Relaxed structures from a DFT study of AlMe3 adsorbed on hydroxylated wurtzite ZnO(10-10), with 3.0 terminal OH, 3.0 bridging OH and 3.0 H2O per nm²

They can include metastable forms and reference structures, such as a clean host or a free molecule. Learned potentials proposed many of the starting structures, and made any amorphous part.

A slab (AlC3H41O80Zn64), relaxed in r2SCAN+rVV10 with the first 88 atoms held:
189
Lattice="12.9027 0 0 0 10.3924 0 0 0 35" pbc="T T F"
H 1.854 4.167 5.003
H 8.318 4.17 5.008
H 1.847 9.373 5
H 8.319 9.37 5.009
H 6.069 4.037 5.57
H 12.515 4.037 5.569
H 6.075 9.238 5.571
H 12.517 9.236 5.568
O 1.286 4.003 5.761
O 5.088 4.026 5.765
O 7.744 4.007 5.762
O 11.533 4.026 5.764
O 1.282 9.206 5.76
O 5.092 9.226 5.764
O 7.747 9.205 5.763
O 11.533 9.224 5.76
H 4.942 3.122 6.176
H 11.389 3.121 6.174
H 4.946 8.321 6.171
H 11.388 8.32 6.169
H 1.544 2.453 6.562
H 7.999 2.456 6.565
H 1.546 7.647 6.561
H 8.002 7.651 6.565
O 4.84 1.925 7.349
O 11.291 1.925 7.347
Zn 1.596 5.087 7.326
Zn 8.048 5.091 7.327
O 4.841 7.121 7.347
O 11.292 7.121 7.347
Zn 1.595 10.286 7.326
Zn 8.048 10.287 7.33
Zn 4.858 0.016 7.388
Zn 11.307 0.016 7.384
O 1.598 1.899 7.387
O 8.049 1.902 7.389
Zn 4.857 5.213 7.388
Zn 11.308 5.212 7.388
O 1.599 7.095 7.386
O 8.051 7.097 7.39
Zn 3.285 2.573 8.286
Zn 6.37 2.577 8.334
Zn 9.738 2.574 8.288
Zn 12.822 2.575 8.333
O 3.223 4.545 8.29
O 9.675 4.546 8.292
Zn 3.287 7.769 8.285
Zn 6.372 7.772 8.333
Zn 9.739 7.77 8.288
Zn 12.823 7.772 8.332
O 3.223 9.742 8.289
O 9.676 9.742 8.292
O 0.008 4.541 8.365
O 6.46 4.542 8.366
O 0.007 9.737 8.365
O 6.46 9.737 8.367
O 3.217 1.942 10.145
O 9.669 1.943 10.146
O 3.217 7.139 10.144
O 9.669 7.139 10.147
O 0 1.941 10.18
O 6.451 1.942 10.181
Zn 0.002 5.164 10.217
Zn 3.221 5.161 10.169
Zn 6.453 5.164 10.218
Zn 9.673 5.161 10.171
O 0 7.138 10.18
O 6.451 7.138 10.181
Zn 0.001 10.359 10.217
Zn 3.221 10.357 10.169
Zn 6.452 10.36 10.218
Zn 9.673 10.357 10.171
Zn 1.617 2.58 11.08
Zn 4.825 2.575 11.082
Zn 8.068 2.58 11.08
Zn 11.278 2.576 11.082
O 1.624 4.546 11.136
O 4.824 4.545 11.131
O 8.075 4.546 11.136
O 11.277 4.545 11.132
Zn 1.617 7.777 11.079
Zn 4.826 7.771 11.081
Zn 8.068 7.777 11.08
Zn 11.279 7.772 11.082
O 1.623 9.742 11.136
O 4.824 9.74 11.131
O 8.075 9.743 11.136
O 11.276 9.74 11.132
O 4.837 1.956 12.95
O 1.583 1.963 12.958
O 8.06 1.963 12.951
O 11.298 1.966 12.964
Zn 1.609 5.19 12.991
Zn 4.836 5.184 12.984
Zn 8.056 5.193 12.986
Zn 11.299 5.183 12.986
O 1.596 7.16 12.952
O 4.839 7.156 12.955
O 8.05 7.162 12.952
O 11.299 7.157 12.959
Zn 1.609 10.388 12.987
Zn 4.838 10.377 12.984
Zn 8.058 10.388 12.981
Zn 11.297 10.39 12.977
Zn 3.212 2.582 13.877
Zn 6.446 2.58 13.9
Zn 9.673 2.599 13.882
Zn 12.897 2.59 13.946
O 0.004 4.566 13.939
O 3.219 4.555 13.901
O 6.453 4.557 13.918
O 9.672 4.568 13.9
Zn 0.003 7.765 13.925
Zn 3.216 7.778 13.884
Zn 6.445 7.774 13.915
Zn 9.67 7.767 13.875
O 9.681 9.744 13.896
O 12.896 9.749 13.936
O 3.217 9.751 13.899
O 6.458 9.751 13.915
Zn 9.655 0.039 15.698
O 3.21 1.957 15.715
O 9.651 1.976 15.73
O 3.202 7.148 15.724
O 9.664 7.159 15.731
Zn 0.023 0.032 15.757
O 6.443 1.956 15.763
O 12.892 1.975 15.832
Zn 3.297 5.185 15.754
Zn 6.377 5.181 15.779
Zn 9.749 5.177 15.754
Zn 12.845 5.17 15.812
O -0.001 7.164 15.81
O 6.447 7.152 15.786
Zn 3.316 10.388 15.75
Zn 6.38 10.379 15.776
Zn 4.819 2.62 16.698
O 1.628 4.507 16.703
O 4.835 4.528 16.721
O 8.065 4.516 16.692
O 11.279 4.533 16.73
Zn 11.271 7.715 16.724
Zn 4.811 7.811 16.706
O 1.627 9.703 16.684
O 4.843 9.716 16.716
O 8.074 9.697 16.685
O 11.274 9.702 16.678
Zn 1.64 2.509 16.808
Zn 8.042 2.522 16.762
Zn 11.252 2.618 16.799
Zn 1.634 7.708 16.799
Zn 8.059 7.696 16.768
H 1.675 5.057 17.534
H 8.112 5.072 17.518
H 1.728 10.291 17.501
H 8.081 10.283 17.505
H 11.208 10.257 17.503
H 4.81 0.542 17.925
H 4.735 5.724 17.92
H 11.173 5.705 17.985
O 2.054 1.33 18.267
O 8.249 1.347 18.266
O 4.65 1.446 18.317
O 10.891 1.39 18.289
O 1.938 6.597 18.329
O 4.585 6.63 18.319
O 8.376 6.608 18.323
H 9.9 1.375 18.416
O 11.008 6.616 18.363
H 3.656 1.427 18.495
H 3.602 6.637 18.519
H 10.018 6.625 18.541
H 0.185 3.429 18.788
H 0.162 9.718 18.907
H 1.49 1.44 19.042
H 7.764 1.527 19.076
H 1.398 6.771 19.106
H 7.822 6.769 19.092
C 12.854 3.099 19.812
Al 11.777 1.408 19.933
C 12.758 10.052 19.907
H 12.24 3.906 20.232
H 12.093 9.271 20.296
H 0.898 3.126 20.364
H 0.758 10.015 20.528
H 9.702 2.39 21.149
H 9.638 0.629 21.183
C 10.315 1.488 21.261
H 10.681 1.494 22.294

A slab (AlC3H41O80Zn64), relaxed in r2SCAN+rVV10 with the first 88 atoms held:
189
Lattice="12.9027 0 0 0 10.3924 0 0 0 35" pbc="T T F"
H 1.854 4.167 5.003
H 8.318 4.17 5.008
H 1.847 9.373 5
H 8.319 9.37 5.009
H 6.069 4.037 5.57
H 12.515 4.037 5.569
H 6.075 9.238 5.571
H 12.517 9.236 5.568
O 1.286 4.003 5.761
O 5.088 4.026 5.765
O 7.744 4.007 5.762
O 11.533 4.026 5.764
O 1.282 9.206 5.76
O 5.092 9.226 5.764
O 7.747 9.205 5.763
O 11.533 9.224 5.76
H 4.942 3.122 6.176
H 11.389 3.121 6.174
H 4.946 8.321 6.171
H 11.388 8.32 6.169
H 1.544 2.453 6.562
H 7.999 2.456 6.565
H 1.546 7.647 6.561
H 8.002 7.651 6.565
O 4.84 1.925 7.349
O 11.291 1.925 7.347
Zn 1.596 5.087 7.326
Zn 8.048 5.091 7.327
O 4.841 7.121 7.347
O 11.292 7.121 7.347
Zn 1.595 10.286 7.326
Zn 8.048 10.287 7.33
Zn 4.858 0.016 7.388
Zn 11.307 0.016 7.384
O 1.598 1.899 7.387
O 8.049 1.902 7.389
Zn 4.857 5.213 7.388
Zn 11.308 5.212 7.388
O 1.599 7.095 7.386
O 8.051 7.097 7.39
Zn 3.285 2.573 8.286
Zn 6.37 2.577 8.334
Zn 9.738 2.574 8.288
Zn 12.822 2.575 8.333
O 3.223 4.545 8.29
O 9.675 4.546 8.292
Zn 3.287 7.769 8.285
Zn 6.372 7.772 8.333
Zn 9.739 7.77 8.288
Zn 12.823 7.772 8.332
O 3.223 9.742 8.289
O 9.676 9.742 8.292
O 0.008 4.541 8.365
O 6.46 4.542 8.366
O 0.007 9.737 8.365
O 6.46 9.737 8.367
O 3.217 1.942 10.145
O 9.669 1.943 10.146
O 3.217 7.139 10.144
O 9.669 7.139 10.147
O 0 1.941 10.18
O 6.451 1.942 10.181
Zn 0.002 5.164 10.217
Zn 3.221 5.161 10.169
Zn 6.453 5.164 10.218
Zn 9.673 5.161 10.171
O 0 7.138 10.18
O 6.451 7.138 10.181
Zn 0.001 10.359 10.217
Zn 3.221 10.357 10.169
Zn 6.452 10.36 10.218
Zn 9.673 10.357 10.171
Zn 1.617 2.58 11.08
Zn 4.825 2.575 11.082
Zn 8.068 2.58 11.08
Zn 11.278 2.576 11.082
O 1.624 4.546 11.136
O 4.824 4.545 11.131
O 8.075 4.546 11.136
O 11.277 4.545 11.132
Zn 1.617 7.777 11.079
Zn 4.826 7.771 11.081
Zn 8.068 7.777 11.08
Zn 11.279 7.772 11.082
O 1.623 9.742 11.136
O 4.824 9.74 11.131
O 8.075 9.743 11.136
O 11.276 9.74 11.132
O 8.046 7.156 12.942
O 11.29 7.153 12.946
O 1.611 1.963 12.954
O 4.832 1.958 12.957
O 8.047 1.964 12.95
O 11.294 1.961 12.954
Zn 1.617 5.192 12.989
Zn 4.83 5.186 12.987
Zn 8.058 5.189 12.984
Zn 11.293 5.182 12.981
O 1.621 7.161 12.96
O 4.821 7.16 12.972
Zn 1.624 10.385 12.992
Zn 4.828 10.375 12.988
Zn 8.059 10.39 12.986
Zn 11.291 10.383 12.982
Zn 0.003 2.572 13.91
Zn 3.22 2.597 13.89
Zn 6.444 2.572 13.914
Zn 9.667 2.58 13.874
O 0.007 4.549 13.911
O 6.449 4.549 13.908
O 3.219 4.576 13.944
O 9.672 4.551 13.891
Zn -0.001 7.789 13.878
Zn 3.215 7.763 13.947
Zn 6.448 7.787 13.897
Zn 9.664 7.783 13.86
O 3.221 9.737 13.926
O 0.006 9.763 13.917
O 6.452 9.762 13.919
O 9.672 9.754 13.899
Zn 9.746 -0.001 15.748
O 3.218 1.969 15.735
O 9.658 1.962 15.721
Zn 9.743 5.184 15.733
O 9.655 7.145 15.699
O 12.883 7.156 15.734
Zn 3.306 0.002 15.77
O 6.448 1.971 15.794
O 12.896 1.965 15.788
Zn 3.298 5.186 15.806
Zn 6.404 5.185 15.758
Zn 12.826 5.191 15.756
O 3.194 7.157 15.845
O 6.465 7.155 15.756
Zn 6.395 10.391 15.781
Zn 12.835 10.386 15.78
Zn 11.254 7.833 16.637
Zn 4.823 2.629 16.727
Zn 11.264 2.627 16.7
O 1.596 4.498 16.703
O 4.861 4.544 16.734
O 8.075 4.515 16.688
O 11.284 4.539 16.714
Zn 4.862 7.837 16.716
O 1.617 9.723 16.693
O 4.85 9.738 16.723
O 8.073 9.701 16.688
O 11.284 9.734 16.717
Zn 1.617 2.477 16.77
Zn 8.072 2.51 16.769
Zn 1.563 7.727 16.772
Zn 8.074 7.691 16.758
H 8.145 5.084 17.504
H 1.664 10.265 17.529
H 8.123 10.253 17.514
H 1.551 4.935 17.575
H 11.188 5.702 17.822
H 11.187 0.544 17.923
H 5.012 5.676 17.871
H 4.743 0.544 17.953
O 1.933 1.402 18.326
O 8.383 1.414 18.319
O 11.032 1.449 18.319
O 4.592 1.451 18.339
O 5.157 6.592 18.282
O 8.46 6.614 18.306
O 11.1 6.612 18.261
O 1.085 6.791 18.42
H 3.611 1.458 18.543
H 10.049 1.455 18.514
H 10.131 6.654 18.519
H 0.13 6.804 18.59
H 3.473 8.709 18.793
H 3.376 4.613 18.899
H 4.501 6.696 18.993
H 7.849 6.729 19.04
H 1.4 1.58 19.106
H 7.823 1.573 19.084
C 3.245 8.357 19.811
C 2.986 4.939 19.872
Al 2.083 6.725 19.994
H 2.247 4.183 20.169
H 2.662 9.171 20.259
H 4.2 8.358 20.351
H 3.817 4.821 20.578
H 0.035 6.03 21.426
H 0.202 7.781 21.437
C 0.769 6.843 21.456
H 1.243 6.791 22.442

A slab (AlC3H41O80Zn64), relaxed in r2SCAN+rVV10 with the first 88 atoms held:
189
Lattice="12.9027 0 0 0 10.3924 0 0 0 35" pbc="T T F"
H 1.854 4.167 5.003
H 8.318 4.17 5.008
H 1.847 9.373 5
H 8.319 9.37 5.009
H 6.069 4.037 5.57
H 12.515 4.037 5.569
H 6.075 9.238 5.571
H 12.517 9.236 5.568
O 1.286 4.003 5.761
O 5.088 4.026 5.765
O 7.744 4.007 5.762
O 11.533 4.026 5.764
O 1.282 9.206 5.76
O 5.092 9.226 5.764
O 7.747 9.205 5.763
O 11.533 9.224 5.76
H 4.942 3.122 6.176
H 11.389 3.121 6.174
H 4.946 8.321 6.171
H 11.388 8.32 6.169
H 1.544 2.453 6.562
H 7.999 2.456 6.565
H 1.546 7.647 6.561
H 8.002 7.651 6.565
O 4.84 1.925 7.349
O 11.291 1.925 7.347
Zn 1.596 5.087 7.326
Zn 8.048 5.091 7.327
O 4.841 7.121 7.347
O 11.292 7.121 7.347
Zn 1.595 10.286 7.326
Zn 8.048 10.287 7.33
Zn 4.858 0.016 7.388
Zn 11.307 0.016 7.384
O 1.598 1.899 7.387
O 8.049 1.902 7.389
Zn 4.857 5.213 7.388
Zn 11.308 5.212 7.388
O 1.599 7.095 7.386
O 8.051 7.097 7.39
Zn 3.285 2.573 8.286
Zn 6.37 2.577 8.334
Zn 9.738 2.574 8.288
Zn 12.822 2.575 8.333
O 3.223 4.545 8.29
O 9.675 4.546 8.292
Zn 3.287 7.769 8.285
Zn 6.372 7.772 8.333
Zn 9.739 7.77 8.288
Zn 12.823 7.772 8.332
O 3.223 9.742 8.289
O 9.676 9.742 8.292
O 0.008 4.541 8.365
O 6.46 4.542 8.366
O 0.007 9.737 8.365
O 6.46 9.737 8.367
O 3.217 1.942 10.145
O 9.669 1.943 10.146
O 3.217 7.139 10.144
O 9.669 7.139 10.147
O 0 1.941 10.18
O 6.451 1.942 10.181
Zn 0.002 5.164 10.217
Zn 3.221 5.161 10.169
Zn 6.453 5.164 10.218
Zn 9.673 5.161 10.171
O 0 7.138 10.18
O 6.451 7.138 10.181
Zn 0.001 10.359 10.217
Zn 3.221 10.357 10.169
Zn 6.452 10.36 10.218
Zn 9.673 10.357 10.171
Zn 1.617 2.58 11.08
Zn 4.825 2.575 11.082
Zn 8.068 2.58 11.08
Zn 11.278 2.576 11.082
O 1.624 4.546 11.136
O 4.824 4.545 11.131
O 8.075 4.546 11.136
O 11.277 4.545 11.132
Zn 1.617 7.777 11.079
Zn 4.826 7.771 11.081
Zn 8.068 7.777 11.08
Zn 11.279 7.772 11.082
O 1.623 9.742 11.136
O 4.824 9.74 11.131
O 8.075 9.743 11.136
O 11.276 9.74 11.132
O 8.046 7.156 12.942
O 11.29 7.153 12.946
O 1.611 1.963 12.954
O 4.833 1.958 12.957
O 8.047 1.964 12.95
O 11.295 1.961 12.955
Zn 1.617 5.192 12.989
Zn 4.831 5.186 12.987
Zn 8.058 5.189 12.984
Zn 11.294 5.182 12.982
O 1.621 7.161 12.96
O 4.821 7.16 12.971
Zn 1.624 10.385 12.992
Zn 4.828 10.375 12.988
Zn 8.06 10.389 12.986
Zn 11.292 10.383 12.982
Zn 0.003 2.572 13.91
Zn 3.22 2.597 13.89
Zn 6.444 2.572 13.914
Zn 9.667 2.58 13.874
O 0.008 4.549 13.912
O 6.45 4.549 13.909
O 3.219 4.576 13.943
O 9.672 4.551 13.891
Zn -0.001 7.789 13.877
Zn 3.215 7.763 13.946
Zn 6.448 7.786 13.897
Zn 9.663 7.783 13.86
O 3.221 9.736 13.926
O 0.007 9.763 13.917
O 6.452 9.762 13.919
O 9.672 9.754 13.899
Zn 9.747 -0.001 15.747
O 3.218 1.968 15.735
O 9.659 1.962 15.721
Zn 9.744 5.183 15.733
O 9.654 7.145 15.698
O 12.882 7.156 15.732
Zn 3.307 0.002 15.77
O 6.448 1.97 15.794
O 12.897 1.966 15.788
Zn 3.299 5.186 15.806
Zn 6.405 5.184 15.758
Zn 12.827 5.191 15.757
O 3.193 7.157 15.844
O 6.465 7.155 15.756
Zn 6.395 10.39 15.782
Zn 12.835 10.387 15.78
Zn 11.254 7.833 16.636
Zn 4.824 2.628 16.726
Zn 11.265 2.627 16.701
O 1.597 4.499 16.703
O 4.861 4.543 16.733
O 8.075 4.514 16.688
O 11.284 4.54 16.715
Zn 4.862 7.835 16.716
O 1.617 9.724 16.691
O 4.85 9.736 16.724
O 8.074 9.7 16.687
O 11.284 9.734 16.716
Zn 1.618 2.477 16.772
Zn 8.072 2.509 16.769
Zn 1.562 7.728 16.768
Zn 8.074 7.691 16.758
H 8.145 5.084 17.504
H 1.663 10.265 17.528
H 8.123 10.253 17.513
H 1.556 4.933 17.576
H 11.188 5.702 17.824
H 11.187 0.544 17.923
H 5.014 5.673 17.869
H 4.745 0.544 17.953
O 1.935 1.403 18.328
O 8.383 1.413 18.319
O 11.032 1.449 18.319
O 4.594 1.452 18.339
O 5.157 6.59 18.281
O 8.459 6.613 18.306
O 11.098 6.614 18.262
O 1.082 6.8 18.419
H 3.613 1.459 18.543
H 10.049 1.454 18.513
H 10.129 6.654 18.519
H 0.126 6.812 18.589
H 3.48 8.701 18.798
H 3.382 4.607 18.888
H 4.498 6.695 18.989
H 7.847 6.727 19.039
H 1.405 1.583 19.109
H 7.823 1.572 19.084
C 3.255 8.341 19.813
C 2.963 4.921 19.853
Al 2.081 6.716 19.988
H 2.206 4.168 20.11
H 2.672 9.151 20.27
H 4.21 8.338 20.352
H 3.769 4.78 20.584
H 0.047 6.022 21.439
H 0.2 7.774 21.427
C 0.774 6.841 21.456
H 1.253 6.804 22.44

A slab (AlC3H41O80Zn64), relaxed in r2SCAN+rVV10 with the first 88 atoms held:
189
Lattice="12.9027 0 0 0 10.3924 0 0 0 35" pbc="T T F"
H 1.854 4.167 5.003
H 8.318 4.17 5.008
H 1.847 9.373 5
H 8.319 9.37 5.009
H 6.069 4.037 5.57
H 12.515 4.037 5.569
H 6.075 9.238 5.571
H 12.517 9.236 5.568
O 1.286 4.003 5.761
O 5.088 4.026 5.765
O 7.744 4.007 5.762
O 11.533 4.026 5.764
O 1.282 9.206 5.76
O 5.092 9.226 5.764
O 7.747 9.205 5.763
O 11.533 9.224 5.76
H 4.942 3.122 6.176
H 11.389 3.121 6.174
H 4.946 8.321 6.171
H 11.388 8.32 6.169
H 1.544 2.453 6.562
H 7.999 2.456 6.565
H 1.546 7.647 6.561
H 8.002 7.651 6.565
O 4.84 1.925 7.349
O 11.291 1.925 7.347
Zn 1.596 5.087 7.326
Zn 8.048 5.091 7.327
O 4.841 7.121 7.347
O 11.292 7.121 7.347
Zn 1.595 10.286 7.326
Zn 8.048 10.287 7.33
Zn 4.858 0.016 7.388
Zn 11.307 0.016 7.384
O 1.598 1.899 7.387
O 8.049 1.902 7.389
Zn 4.857 5.213 7.388
Zn 11.308 5.212 7.388
O 1.599 7.095 7.386
O 8.051 7.097 7.39
Zn 3.285 2.573 8.286
Zn 6.37 2.577 8.334
Zn 9.738 2.574 8.288
Zn 12.822 2.575 8.333
O 3.223 4.545 8.29
O 9.675 4.546 8.292
Zn 3.287 7.769 8.285
Zn 6.372 7.772 8.333
Zn 9.739 7.77 8.288
Zn 12.823 7.772 8.332
O 3.223 9.742 8.289
O 9.676 9.742 8.292
O 0.008 4.541 8.365
O 6.46 4.542 8.366
O 0.007 9.737 8.365
O 6.46 9.737 8.367
O 3.217 1.942 10.145
O 9.669 1.943 10.146
O 3.217 7.139 10.144
O 9.669 7.139 10.147
O 0 1.941 10.18
O 6.451 1.942 10.181
Zn 0.002 5.164 10.217
Zn 3.221 5.161 10.169
Zn 6.453 5.164 10.218
Zn 9.673 5.161 10.171
O 0 7.138 10.18
O 6.451 7.138 10.181
Zn 0.001 10.359 10.217
Zn 3.221 10.357 10.169
Zn 6.452 10.36 10.218
Zn 9.673 10.357 10.171
Zn 1.617 2.58 11.08
Zn 4.825 2.575 11.082
Zn 8.068 2.58 11.08
Zn 11.278 2.576 11.082
O 1.624 4.546 11.136
O 4.824 4.545 11.131
O 8.075 4.546 11.136
O 11.277 4.545 11.132
Zn 1.617 7.777 11.079
Zn 4.826 7.771 11.081
Zn 8.068 7.777 11.08
Zn 11.279 7.772 11.082
O 1.623 9.742 11.136
O 4.824 9.74 11.131
O 8.075 9.743 11.136
O 11.276 9.74 11.132
O 8.046 7.156 12.942
O 11.29 7.152 12.946
O 1.611 1.963 12.954
O 4.833 1.958 12.957
O 8.047 1.963 12.95
O 11.295 1.961 12.955
Zn 1.617 5.191 12.989
Zn 4.83 5.186 12.987
Zn 8.058 5.189 12.984
Zn 11.293 5.182 12.982
O 1.621 7.161 12.96
O 4.821 7.16 12.971
Zn 1.624 10.385 12.992
Zn 4.828 10.375 12.988
Zn 8.059 10.389 12.986
Zn 11.291 10.383 12.982
Zn 0.003 2.572 13.91
Zn 3.22 2.597 13.89
Zn 6.444 2.572 13.914
Zn 9.667 2.58 13.874
O 0.007 4.549 13.912
O 6.449 4.549 13.909
O 3.219 4.575 13.943
O 9.672 4.551 13.891
Zn -0.001 7.789 13.877
Zn 3.215 7.763 13.946
Zn 6.448 7.786 13.897
Zn 9.663 7.783 13.859
O 3.221 9.736 13.926
O 0.006 9.763 13.917
O 6.452 9.762 13.919
O 9.672 9.754 13.899
Zn 9.746 -0.001 15.747
O 3.218 1.968 15.734
O 9.659 1.962 15.721
Zn 9.743 5.183 15.733
O 9.654 7.145 15.698
O 12.882 7.156 15.732
Zn 3.307 0.001 15.77
O 6.448 1.97 15.794
O 12.896 1.965 15.788
Zn 3.298 5.186 15.806
Zn 6.404 5.184 15.758
Zn 12.827 5.191 15.757
O 3.193 7.157 15.844
O 6.465 7.155 15.756
Zn 6.394 10.39 15.782
Zn 12.835 10.386 15.78
Zn 11.253 7.833 16.636
Zn 4.823 2.628 16.725
Zn 11.265 2.627 16.701
O 1.596 4.498 16.703
O 4.861 4.543 16.733
O 8.075 4.514 16.688
O 11.284 4.539 16.715
Zn 4.862 7.835 16.715
O 1.617 9.723 16.691
O 4.849 9.736 16.724
O 8.073 9.7 16.688
O 11.284 9.734 16.717
Zn 1.618 2.476 16.772
Zn 8.072 2.509 16.769
Zn 1.561 7.728 16.768
Zn 8.073 7.691 16.758
H 8.145 5.084 17.504
H 1.663 10.265 17.527
H 8.123 10.253 17.514
H 1.556 4.929 17.577
H 11.188 5.703 17.824
H 11.187 0.544 17.922
H 5.012 5.675 17.871
H 4.745 0.543 17.952
O 1.934 1.399 18.326
O 8.383 1.413 18.319
O 11.032 1.448 18.319
O 4.594 1.451 18.339
O 5.156 6.591 18.282
O 8.458 6.613 18.306
O 11.098 6.614 18.261
O 1.081 6.803 18.42
H 3.613 1.458 18.542
H 10.049 1.454 18.513
H 10.129 6.654 18.519
H 0.125 6.816 18.59
H 3.479 8.699 18.816
H 3.382 4.603 18.878
H 4.498 6.698 18.991
H 7.846 6.727 19.038
H 1.403 1.578 19.107
H 7.823 1.572 19.084
C 2.957 4.908 19.843
C 3.256 8.329 19.828
Al 2.079 6.705 19.99
H 2.196 4.155 20.089
H 2.673 9.134 20.293
H 4.212 8.321 20.365
H 3.757 4.759 20.578
H 0.033 6.01 21.422
H 0.209 7.76 21.444
C 0.771 6.819 21.457
H 1.246 6.758 22.442
